Relaxed structures from a DFT study of Co at the coincidence interface of Rh(111) with N-terminated TiN(111)

They can include metastable forms and reference structures, such as a clean host or a free molecule. Learned potentials proposed many of the starting structures, and made any amorphous part.

A periodic cell (CoN52Rh95Ti39, net moment 2.7 μB), relaxed in r2SCAN with the first 42 atoms held:
187
Lattice="10.7495 0 0 -5.3747 9.3093 0 -5.3747 3.1031 21.6533" pbc="T T T"
Ti 5.374 3.112 17.783
Ti -2.484 3.81 17.783
Ti 0.38 4.551 17.793
Ti 3.301 5.223 17.793
Ti -4.519 5.936 17.786
Ti -1.626 6.723 17.834
Ti 1.259 7.416 17.793
Ti -6.606 8.067 17.834
Ti -0.823 9.596 17.786
Ti -8.7 10.267 17.783
Ti -5.842 10.967 17.786
Ti -2.952 11.709 17.834
Ti -3.728 8.833 17.927
N 0.761 2.892 18.72
N 3.7 3.566 18.724
N -1.254 5.034 18.724
N 1.647 5.73 18.673
N -6.202 6.382 18.72
N -0.368 7.916 18.72
N 2.494 8.59 18.724
N -3.282 7.118 18.843
N -5.437 9.304 18.843
N -2.466 10.077 18.843
N -4.146 4.289 18.853
N 0.416 10.743 18.853
N -7.455 11.467 18.853
Rh -2.357 3.338 20.601
Rh 0.396 3.372 20.629
Rh 3.08 3.438 20.626
Rh -5.03 3.458 20.601
Rh -1.055 5.634 20.626
Rh -6.436 5.826 20.629
Rh -3.788 5.757 20.551
Rh -2.447 7.959 20.623
Rh 0.23 7.992 20.629
Rh -7.835 8.117 20.626
Rh -5.126 8.16 20.623
Rh -1.035 10.319 20.551
Rh -9.172 10.393 20.601
Rh -6.362 10.422 20.551
Rh -3.612 10.38 20.623
Rh 1.647 5.73 20.652
Rh 2.974 1.825 1.138
Rh 0.287 1.858 1.14
Rh 1.608 4.16 1.136
Rh -2.398 6.529 1.139
Rh 0.305 6.544 1.133
Rh 3.022 6.48 1.133
Rh 5.678 6.487 1.139
Rh -1.028 8.841 1.139
Rh 4.363 8.83 1.139
Rh 5.684 1.845 1.159
Rh 8.367 1.857 1.162
Rh 4.319 4.14 1.155
Rh -1.066 4.208 1.161
Rh 7.016 4.174 1.161
Rh -3.729 8.833 1.16
Rh 1.686 8.838 1.155
Rh -1.04 1.065 3.339
Rh 1.646 1.072 3.329
Rh 4.328 1.075 3.339
Rh 7.02 1.067 3.344
Rh 0.308 3.401 3.337
Rh 2.983 3.404 3.338
Rh 5.671 3.404 3.341
Rh -3.723 5.735 3.337
Rh -1.037 5.736 3.347
Rh 1.647 5.73 3.331
Rh 4.331 5.732 3.329
Rh 2.993 8.049 3.342
Rh -5.07 8.055 3.331
Rh -2.384 8.059 3.329
Rh 0.303 8.052 3.328
Rh -2.383 3.402 3.354
Rh -1.045 2.618 5.53
Rh 1.641 2.62 5.528
Rh 4.337 2.623 5.536
Rh 7.022 2.627 5.532
Rh 0.298 4.947 5.527
Rh 2.994 4.949 5.525
Rh -2.388 4.951 5.543
Rh 5.685 4.952 5.525
Rh -3.724 7.282 5.54
Rh -1.043 7.285 5.533
Rh 1.643 7.285 5.524
Rh 4.34 7.279 5.534
Rh -5.07 9.605 5.542
Rh -2.382 9.608 5.54
Rh 0.297 9.615 5.53
Rh 2.988 9.612 5.544
Rh 0.321 1.819 7.736
Rh 8.352 1.805 7.744
Rh 3.003 1.867 7.731
Rh 5.639 1.878 7.738
Rh -1.017 4.138 7.718
Rh -3.692 4.19 7.737
Rh 1.655 4.173 7.711
Rh 4.348 4.215 7.71
Rh -2.367 6.497 7.729
Rh 0.298 6.497 7.708
Rh 2.981 6.511 7.709
Rh 5.696 6.533 7.73
Rh -3.72 8.836 7.71
Rh 1.599 8.832 7.715
Rh 4.32 8.826 7.732
Rh -1.068 8.854 7.756
Rh -2.348 3.287 9.902
Rh 0.389 3.329 9.892
Rh 3.082 3.453 9.88
Rh 5.724 3.499 9.891
Rh -1.023 5.624 9.89
Rh 1.646 5.722 9.87
Rh 4.349 5.827 9.894
Rh -2.422 7.993 9.922
Rh 0.211 8.006 9.89
Rh -5.093 8.129 9.92
Rh 2.891 8.092 9.888
Rh -3.608 10.375 9.921
Rh 1.454 10.376 9.91
Rh -3.672 5.697 9.958
Rh -6.473 10.345 9.967
Co -1.07 10.389 10.044
N -2.023 2.154 11.676
N -4.173 4.339 11.684
N -3.31 7.177 11.672
N -5.374 9.303 11.668
N -2.483 10.035 11.666
N 0.353 10.707 11.667
N 0.799 2.871 11.797
N 3.666 3.543 11.798
N -1.254 5.078 11.8
N 1.646 5.733 11.847
N 4.544 6.429 11.795
N -0.408 7.899 11.794
N 2.526 8.577 11.795
Ti 7.017 2.626 12.587
Ti -0.852 3.393 12.687
Ti 2.036 4.046 12.722
Ti 4.918 4.74 12.683
Ti -2.936 5.528 12.735
Ti -0.008 6.237 12.73
Ti 2.91 6.918 12.726
Ti -4.971 7.652 12.736
Ti -2.079 8.349 12.737
Ti 0.862 9.064 12.679
Ti -6.991 9.805 12.734
Ti -4.125 10.501 12.723
Ti 4.117 1.871 12.752
N 5.375 3.102 14.023
N -2.498 3.816 14.018
N 2.058 10.277 14.018
N 2.467 2.377 14.069
N 0.401 4.538 14.084
N 3.303 5.25 14.084
N -4.55 5.978 14.055
N -1.671 6.697 14.066
N 1.233 7.41 14.082
N -6.61 8.121 14.066
N -3.728 8.836 14.059
N -0.843 9.551 14.057
N -5.792 10.975 14.055
Ti -4.148 4.281 15.228
Ti 0.424 10.747 15.233
Ti -7.461 11.473 15.234
Ti 0.798 2.849 15.258
Ti 3.718 3.556 15.262
Ti -1.275 5.025 15.258
Ti 1.646 5.732 15.259
Ti -6.184 6.437 15.26
Ti -3.31 7.177 15.292
Ti -0.425 7.907 15.261
Ti 2.495 8.614 15.258
Ti -5.371 9.298 15.288
Ti -2.506 10.024 15.291
N 2.057 4.056 16.433
N -0.011 6.212 16.434
N 2.892 6.925 16.433
N -3.728 2.627 16.46
N -0.847 3.34 16.451
N 4.963 4.767 16.453
N -2.907 5.484 16.465
N -4.962 7.645 16.499
N -2.083 8.36 16.499
N 0.823 9.084 16.453
N -7.041 9.798 16.464
N -4.143 10.495 16.498
N -1.239 11.22 16.466

A periodic cell (CoN52Rh95Ti39, net moment 2.5 μB), relaxed in r2SCAN with the first 42 atoms held:
187
Lattice="10.7495 0 0 -5.3747 9.3093 0 -5.3747 3.1031 21.6533" pbc="T T T"
Ti 5.374 3.112 17.783
Ti -2.484 3.81 17.783
Ti 0.38 4.551 17.793
Ti 3.301 5.223 17.793
Ti -4.519 5.936 17.786
Ti -1.626 6.723 17.834
Ti 1.259 7.416 17.793
Ti -6.606 8.067 17.834
Ti -0.823 9.596 17.786
Ti -8.7 10.267 17.783
Ti -5.842 10.967 17.786
Ti -2.952 11.709 17.834
Ti -3.728 8.833 17.927
N 0.761 2.892 18.72
N 3.7 3.566 18.724
N -1.254 5.034 18.724
N 1.647 5.73 18.673
N -6.202 6.382 18.72
N -0.368 7.916 18.72
N 2.494 8.59 18.724
N -3.282 7.118 18.843
N -5.437 9.304 18.843
N -2.466 10.077 18.843
N -4.146 4.289 18.853
N 0.416 10.743 18.853
N -7.455 11.467 18.853
Rh -2.357 3.338 20.601
Rh 0.396 3.372 20.629
Rh 3.08 3.438 20.626
Rh -5.03 3.458 20.601
Rh -1.055 5.634 20.626
Rh -6.436 5.826 20.629
Rh -3.788 5.757 20.551
Rh -2.447 7.959 20.623
Rh 0.23 7.992 20.629
Rh -7.835 8.117 20.626
Rh -5.126 8.16 20.623
Rh -1.035 10.319 20.551
Rh -9.172 10.393 20.601
Rh -6.362 10.422 20.551
Rh -3.612 10.38 20.623
Rh 1.647 5.73 20.652
Rh 2.978 1.819 1.141
Rh 0.291 1.852 1.139
Rh 1.613 4.154 1.135
Rh -2.396 6.525 1.139
Rh 0.309 6.54 1.133
Rh 3.026 6.474 1.134
Rh 5.681 6.482 1.139
Rh -1.025 8.836 1.14
Rh 4.366 8.824 1.139
Rh 5.687 1.838 1.167
Rh 8.369 1.85 1.161
Rh 4.324 4.132 1.159
Rh -1.062 4.202 1.156
Rh 7.018 4.168 1.162
Rh -3.727 8.827 1.162
Rh 1.689 8.832 1.156
Rh -1.032 1.057 3.337
Rh 1.647 1.062 3.333
Rh 4.333 1.065 3.34
Rh 7.032 1.057 3.35
Rh -2.372 3.395 3.346
Rh 0.312 3.393 3.331
Rh 2.986 3.393 3.344
Rh -3.718 5.725 3.337
Rh -1.031 5.725 3.343
Rh 1.652 5.719 3.332
Rh 4.336 5.721 3.328
Rh -5.064 8.044 3.336
Rh -2.379 8.048 3.33
Rh 0.309 8.041 3.328
Rh 3.001 8.037 3.342
Rh 5.679 3.396 3.353
Rh -1.038 2.598 5.532
Rh 1.649 2.602 5.536
Rh 4.343 2.606 5.544
Rh 7.029 2.608 5.541
Rh -2.38 4.934 5.54
Rh 0.306 4.933 5.525
Rh 3.003 4.936 5.526
Rh 5.693 4.935 5.525
Rh -3.719 7.269 5.543
Rh -1.036 7.274 5.532
Rh 1.654 7.272 5.525
Rh 4.35 7.266 5.539
Rh -2.377 9.596 5.533
Rh 0.308 9.6 5.529
Rh 2.996 9.595 5.538
Rh -5.065 9.584 5.55
Rh 0.326 1.797 7.733
Rh 2.995 1.845 7.731
Rh 8.384 1.777 7.748
Rh 5.659 1.854 7.741
Rh -1.01 4.121 7.717
Rh -3.676 4.166 7.737
Rh 1.662 4.16 7.71
Rh 4.362 4.198 7.716
Rh -2.364 6.475 7.725
Rh 0.309 6.479 7.707
Rh 2.995 6.491 7.709
Rh 5.707 6.503 7.728
Rh -3.735 8.797 7.743
Rh -1.068 8.815 7.729
Rh 1.621 8.807 7.712
Rh 4.351 8.786 7.769
Rh -2.305 3.254 9.917
Rh 0.387 3.318 9.893
Rh 3.072 3.45 9.892
Rh 5.753 3.481 9.895
Rh -1.013 5.61 9.888
Rh 1.657 5.708 9.867
Rh 4.366 5.827 9.882
Rh -2.41 7.98 9.901
Rh 0.223 8.003 9.897
Rh 2.892 8.057 9.89
Rh -3.654 10.345 9.927
Rh 1.545 10.361 9.9
Rh -3.657 5.681 9.959
Co -5.05 8.072 9.982
Rh -6.405 10.266 9.982
Rh -1.042 10.431 9.96
N -3.355 7.199 11.642
N -5.387 9.296 11.65
N -2.03 2.174 11.698
N -4.181 4.357 11.673
N -2.504 10.035 11.67
N 0.382 10.705 11.68
N 0.792 2.879 11.801
N 3.66 3.557 11.8
N -1.262 5.089 11.8
N 1.645 5.74 11.845
N 4.561 6.465 11.777
N -0.416 7.903 11.793
N 2.526 8.584 11.791
Ti 7.013 2.644 12.6
Ti 4.111 1.874 12.729
Ti -0.858 3.408 12.691
Ti 2.03 4.053 12.726
Ti 4.912 4.76 12.678
Ti -2.947 5.543 12.724
Ti -0.012 6.247 12.725
Ti 2.914 6.925 12.717
Ti -2.091 8.356 12.731
Ti 0.862 9.072 12.685
Ti -6.998 9.819 12.732
Ti -4.141 10.511 12.728
Ti -4.978 7.667 12.774
N 5.37 3.112 14.019
N -2.502 3.828 14.022
N 2.055 10.282 14.021
N 2.466 2.384 14.066
N 0.397 4.545 14.085
N 3.302 5.26 14.079
N -4.554 5.985 14.053
N -1.678 6.704 14.061
N 1.231 7.414 14.082
N -6.618 8.131 14.069
N -3.732 8.846 14.06
N -0.848 9.559 14.052
N -5.795 10.98 14.056
Ti -4.152 4.295 15.226
Ti 0.418 10.753 15.23
Ti -7.467 11.481 15.235
Ti 0.794 2.857 15.263
Ti 3.716 3.561 15.257
Ti -1.278 5.035 15.256
Ti 1.645 5.739 15.257
Ti -6.188 6.443 15.263
Ti -3.313 7.187 15.291
Ti -0.43 7.912 15.259
Ti 2.494 8.618 15.253
Ti -5.375 9.306 15.291
Ti -2.51 10.028 15.284
N 2.055 4.06 16.433
N -0.013 6.217 16.433
N 2.889 6.929 16.434
N -3.732 2.632 16.458
N -0.85 3.346 16.451
N 4.96 4.77 16.452
N -2.909 5.489 16.465
N -4.963 7.65 16.5
N -2.084 8.365 16.499
N 0.819 9.089 16.451
N -7.044 9.803 16.465
N -4.145 10.501 16.498
N -1.241 11.224 16.463

A periodic cell (CoN52Rh95Ti39, net moment 2.3 μB), relaxed in r2SCAN with the first 42 atoms held:
187
Lattice="10.7495 0 0 -5.3747 9.3093 0 -5.3747 3.1031 21.6533" pbc="T T T"
Ti 5.374 3.112 17.783
Ti -2.484 3.81 17.783
Ti 0.38 4.551 17.793
Ti 3.301 5.223 17.793
Ti -4.519 5.936 17.786
Ti -1.626 6.723 17.834
Ti 1.259 7.416 17.793
Ti -6.606 8.067 17.834
Ti -0.823 9.596 17.786
Ti -8.7 10.267 17.783
Ti -5.842 10.967 17.786
Ti -2.952 11.709 17.834
Ti -3.728 8.833 17.927
N 0.761 2.892 18.72
N 3.7 3.566 18.724
N -1.254 5.034 18.724
N 1.647 5.73 18.673
N -6.202 6.382 18.72
N -0.368 7.916 18.72
N 2.494 8.59 18.724
N -3.282 7.118 18.843
N -5.437 9.304 18.843
N -2.466 10.077 18.843
N -4.146 4.289 18.853
N 0.416 10.743 18.853
N -7.455 11.467 18.853
Rh -2.357 3.338 20.601
Rh 0.396 3.372 20.629
Rh 3.08 3.438 20.626
Rh -5.03 3.458 20.601
Rh -1.055 5.634 20.626
Rh -6.436 5.826 20.629
Rh -3.788 5.757 20.551
Rh -2.447 7.959 20.623
Rh 0.23 7.992 20.629
Rh -7.835 8.117 20.626
Rh -5.126 8.16 20.623
Rh -1.035 10.319 20.551
Rh -9.172 10.393 20.601
Rh -6.362 10.422 20.551
Rh -3.612 10.38 20.623
Rh 1.647 5.73 20.652
Rh 2.971 1.826 1.139
Rh 0.285 1.858 1.14
Rh 1.607 4.161 1.135
Rh -2.403 6.529 1.147
Rh 0.303 6.545 1.135
Rh 3.02 6.481 1.134
Rh 5.675 6.488 1.139
Rh -1.031 8.841 1.141
Rh 4.36 8.83 1.139
Rh 5.681 1.845 1.161
Rh 8.364 1.857 1.161
Rh 4.316 4.139 1.157
Rh -1.068 4.208 1.158
Rh 7.012 4.174 1.161
Rh -3.731 8.833 1.162
Rh 1.682 8.838 1.157
Rh -1.045 1.069 3.338
Rh 1.639 1.075 3.331
Rh 4.324 1.078 3.338
Rh 7.016 1.069 3.348
Rh -2.386 3.405 3.347
Rh 0.302 3.404 3.331
Rh 2.978 3.403 3.347
Rh 5.666 3.402 3.346
Rh -3.73 5.733 3.341
Rh -1.039 5.735 3.349
Rh 1.643 5.73 3.334
Rh 4.325 5.731 3.33
Rh 2.988 8.05 3.344
Rh -5.075 8.055 3.331
Rh -2.388 8.061 3.335
Rh 0.298 8.053 3.331
Rh -1.052 2.619 5.529
Rh 1.638 2.621 5.537
Rh 4.326 2.627 5.549
Rh 7.011 2.627 5.542
Rh -2.396 4.949 5.546
Rh 0.292 4.948 5.527
Rh 2.991 4.948 5.531
Rh 5.682 4.955 5.52
Rh -3.733 7.281 5.543
Rh -1.05 7.285 5.537
Rh 1.639 7.284 5.528
Rh 4.332 7.276 5.535
Rh -5.079 9.606 5.54
Rh -2.394 9.606 5.535
Rh 0.29 9.617 5.532
Rh 2.981 9.612 5.543
Rh 0.305 1.826 7.73
Rh 8.346 1.811 7.74
Rh 5.627 1.874 7.743
Rh -1.025 4.146 7.716
Rh 1.656 4.176 7.724
Rh 4.321 4.206 7.746
Rh 7.038 4.19 7.742
Rh -2.382 6.494 7.736
Rh 0.291 6.493 7.711
Rh 2.972 6.508 7.715
Rh 5.68 6.524 7.732
Rh -3.737 8.834 7.707
Rh -1.084 8.836 7.732
Rh 1.593 8.826 7.718
Rh 4.309 8.823 7.729
Rh 2.978 1.88 7.751
Rh -2.346 3.299 9.905
Rh 0.38 3.34 9.886
Co 3.07 3.478 9.906
Rh 5.703 3.495 9.905
Rh -1.026 5.629 9.892
Rh 1.648 5.717 9.869
Rh 4.333 5.833 9.894
Rh -2.443 8.004 9.921
Rh 0.201 8.019 9.896
Rh -5.11 8.125 9.921
Rh 2.883 8.086 9.892
Rh -3.693 10.377 9.908
Rh 1.502 10.39 9.911
Rh -3.684 5.694 9.975
Rh -6.484 10.351 9.968
Rh -1.087 10.463 9.967
N -2.013 2.156 11.678
N -4.167 4.344 11.673
N -3.307 7.176 11.671
N -5.37 9.305 11.671
N -2.491 10.034 11.657
N 0.396 10.694 11.689
N 0.814 2.869 11.787
N 3.655 3.546 11.751
N -1.248 5.078 11.801
N 1.653 5.732 11.848
N 4.549 6.429 11.797
N -0.402 7.897 11.799
N 2.537 8.571 11.801
Ti 7.031 2.63 12.601
Ti 4.122 1.873 12.724
Ti -0.839 3.392 12.685
Ti 2.042 4.042 12.722
Ti 4.914 4.73 12.664
Ti -2.931 5.527 12.735
Ti -0.003 6.239 12.727
Ti 2.916 6.91 12.73
Ti -4.967 7.652 12.738
Ti -2.076 8.353 12.735
Ti 0.876 9.065 12.688
Ti -6.984 9.803 12.737
Ti -4.124 10.503 12.735
N 5.378 3.105 14.013
N -2.49 3.817 14.019
N 2.066 10.276 14.024
N 2.475 2.379 14.062
N 0.407 4.536 14.083
N 3.309 5.247 14.08
N -4.547 5.977 14.052
N -1.666 6.695 14.066
N 1.239 7.406 14.087
N -6.605 8.121 14.069
N -3.723 8.835 14.06
N -0.841 9.556 14.053
N -5.785 10.975 14.054
Ti -4.143 4.284 15.229
Ti 0.425 10.748 15.231
Ti -7.458 11.474 15.232
Ti 0.803 2.849 15.262
Ti 3.723 3.557 15.251
Ti -1.27 5.025 15.257
Ti 1.65 5.729 15.26
Ti -6.178 6.436 15.26
Ti -3.306 7.181 15.289
Ti -0.422 7.908 15.261
Ti 2.498 8.613 15.259
Ti -5.366 9.299 15.289
Ti -2.5 10.025 15.287
N 2.061 4.056 16.433
N -0.008 6.213 16.433
N 2.895 6.925 16.433
N -3.726 2.629 16.458
N -0.844 3.341 16.452
N 4.965 4.767 16.451
N -2.905 5.484 16.464
N -4.958 7.645 16.499
N -2.08 8.361 16.498
N 0.825 9.085 16.452
N -7.038 9.798 16.465
N -4.139 10.496 16.498
N -1.236 11.22 16.463

A periodic cell (CoN52Rh95Ti39, net moment 2.3 μB), relaxed in r2SCAN with the first 42 atoms held:
187
Lattice="10.7495 0 0 -5.3747 9.3093 0 -5.3747 3.1031 21.6533" pbc="T T T"
Ti 5.374 3.112 17.783
Ti -2.484 3.81 17.783
Ti 0.38 4.551 17.793
Ti 3.301 5.223 17.793
Ti -4.519 5.936 17.786
Ti -1.626 6.723 17.834
Ti 1.259 7.416 17.793
Ti -6.606 8.067 17.834
Ti -0.823 9.596 17.786
Ti -8.7 10.267 17.783
Ti -5.842 10.967 17.786
Ti -2.952 11.709 17.834
Ti -3.728 8.833 17.927
N 0.761 2.892 18.72
N 3.7 3.566 18.724
N -1.254 5.034 18.724
N 1.647 5.73 18.673
N -6.202 6.382 18.72
N -0.368 7.916 18.72
N 2.494 8.59 18.724
N -3.282 7.118 18.843
N -5.437 9.304 18.843
N -2.466 10.077 18.843
N -4.146 4.289 18.853
N 0.416 10.743 18.853
N -7.455 11.467 18.853
Rh -2.357 3.338 20.601
Rh 0.396 3.372 20.629
Rh 3.08 3.438 20.626
Rh -5.03 3.458 20.601
Rh -1.055 5.634 20.626
Rh -6.436 5.826 20.629
Rh -3.788 5.757 20.551
Rh -2.447 7.959 20.623
Rh 0.23 7.992 20.629
Rh -7.835 8.117 20.626
Rh -5.126 8.16 20.623
Rh -1.035 10.319 20.551
Rh -9.172 10.393 20.601
Rh -6.362 10.422 20.551
Rh -3.612 10.38 20.623
Rh 1.647 5.73 20.652
Rh 2.976 1.828 1.139
Rh 0.292 1.86 1.147
Rh 1.612 4.164 1.135
Rh -2.396 6.534 1.139
Rh 0.309 6.549 1.134
Rh 3.026 6.484 1.134
Rh 5.681 6.49 1.14
Rh -1.025 8.844 1.14
Rh 4.365 8.833 1.141
Rh 5.686 1.848 1.16
Rh 8.37 1.859 1.163
Rh 4.322 4.142 1.157
Rh -1.062 4.211 1.157
Rh 7.017 4.177 1.161
Rh -3.727 8.836 1.161
Rh 1.688 8.841 1.157
Rh -1.037 1.071 3.344
Rh 1.649 1.077 3.333
Rh 4.334 1.081 3.336
Rh 7.026 1.074 3.347
Rh -2.376 3.412 3.348
Rh 0.31 3.41 3.333
Rh 2.988 3.408 3.343
Rh 5.678 3.409 3.347
Rh -3.718 5.739 3.338
Rh -1.032 5.743 3.343
Rh 1.651 5.735 3.332
Rh 4.336 5.737 3.33
Rh -5.064 8.059 3.333
Rh -2.377 8.062 3.331
Rh 0.308 8.057 3.334
Rh 2.998 8.054 3.344
Rh -1.038 2.625 5.532
Rh 1.649 2.626 5.535
Rh 4.343 2.628 5.54
Rh 7.028 2.631 5.541
Rh -2.379 4.959 5.543
Rh 0.305 4.952 5.521
Rh 3 4.958 5.526
Rh 5.693 4.96 5.529
Rh -3.716 7.289 5.543
Rh -1.033 7.296 5.543
Rh 1.648 7.292 5.527
Rh 4.346 7.286 5.536
Rh -5.064 9.611 5.547
Rh -2.385 9.618 5.528
Rh 0.304 9.619 5.534
Rh 2.996 9.617 5.543
Rh 0.328 1.83 7.734
Rh 8.37 1.815 7.74
Rh 3.004 1.871 7.727
Rh 5.66 1.886 7.736
Rh -3.679 4.207 7.741
Rh -1.005 4.159 7.716
Rh 1.659 4.191 7.707
Rh 4.358 4.223 7.715
Rh -5.045 6.541 7.733
Rh -2.354 6.507 7.737
Rh 0.308 6.523 7.735
Rh 2.99 6.519 7.711
Rh -3.704 8.837 7.716
Rh 1.608 8.832 7.724
Rh 4.329 8.829 7.734
Rh -1.041 8.835 7.764
Rh -2.319 3.307 9.903
Rh 0.388 3.35 9.894
Rh 3.072 3.473 9.892
Rh 5.758 3.52 9.908
Rh -1.004 5.644 9.895
Rh 1.662 5.736 9.861
Rh 4.355 5.837 9.893
Rh -2.371 8.022 9.93
Co 0.207 8.006 9.904
Rh -5.085 8.132 9.924
Rh 2.886 8.087 9.889
Rh -3.64 10.384 9.921
Rh 1.536 10.389 9.895
Rh -1.025 10.467 9.946
Rh -3.653 5.733 9.969
Rh -6.468 10.347 9.969
N -2.026 2.154 11.682
N -4.184 4.334 11.687
N -3.317 7.164 11.666
N -0.407 7.894 11.741
N -5.383 9.3 11.669
N -2.505 10.02 11.672
N 0.373 10.687 11.672
N 0.793 2.869 11.796
N 3.656 3.542 11.803
N -1.263 5.074 11.798
N 1.641 5.733 11.842
N 4.54 6.424 11.798
N 2.513 8.568 11.796
Ti 7.011 2.62 12.591
Ti 4.107 1.857 12.733
Ti -0.856 3.391 12.687
Ti 2.027 4.045 12.726
Ti 4.91 4.734 12.689
Ti -2.944 5.517 12.735
Ti -0.016 6.245 12.711
Ti 2.903 6.912 12.724
Ti -4.977 7.645 12.734
Ti -2.082 8.344 12.732
Ti 0.85 9.059 12.691
Ti -7 9.797 12.732
Ti -4.139 10.5 12.735
N 5.37 3.098 14.024
N -2.5 3.814 14.022
N -0.848 9.546 14.048
N 2.054 10.272 14.019
N 2.464 2.374 14.068
N 0.396 4.535 14.083
N 3.298 5.247 14.085
N -4.554 5.975 14.056
N -1.673 6.693 14.061
N 1.227 7.404 14.08
N -6.616 8.119 14.066
N -3.731 8.829 14.058
N -5.796 10.97 14.055
Ti -4.15 4.279 15.232
Ti 0.418 10.744 15.232
Ti -7.467 11.47 15.23
Ti 0.794 2.846 15.261
Ti 3.713 3.552 15.259
Ti -1.275 5.025 15.257
Ti 1.641 5.729 15.257
Ti -6.189 6.434 15.262
Ti -3.315 7.177 15.289
Ti -0.43 7.902 15.257
Ti 2.489 8.611 15.257
Ti -5.374 9.295 15.288
Ti -2.507 10.02 15.287
N 2.054 4.054 16.434
N -0.014 6.211 16.433
N 2.889 6.924 16.434
N -3.731 2.626 16.459
N -0.85 3.339 16.451
N 4.96 4.765 16.452
N -2.909 5.482 16.464
N -4.963 7.643 16.499
N -2.085 8.358 16.497
N 0.82 9.082 16.451
N -7.043 9.796 16.464
N -4.145 10.493 16.498
N -1.242 11.218 16.465
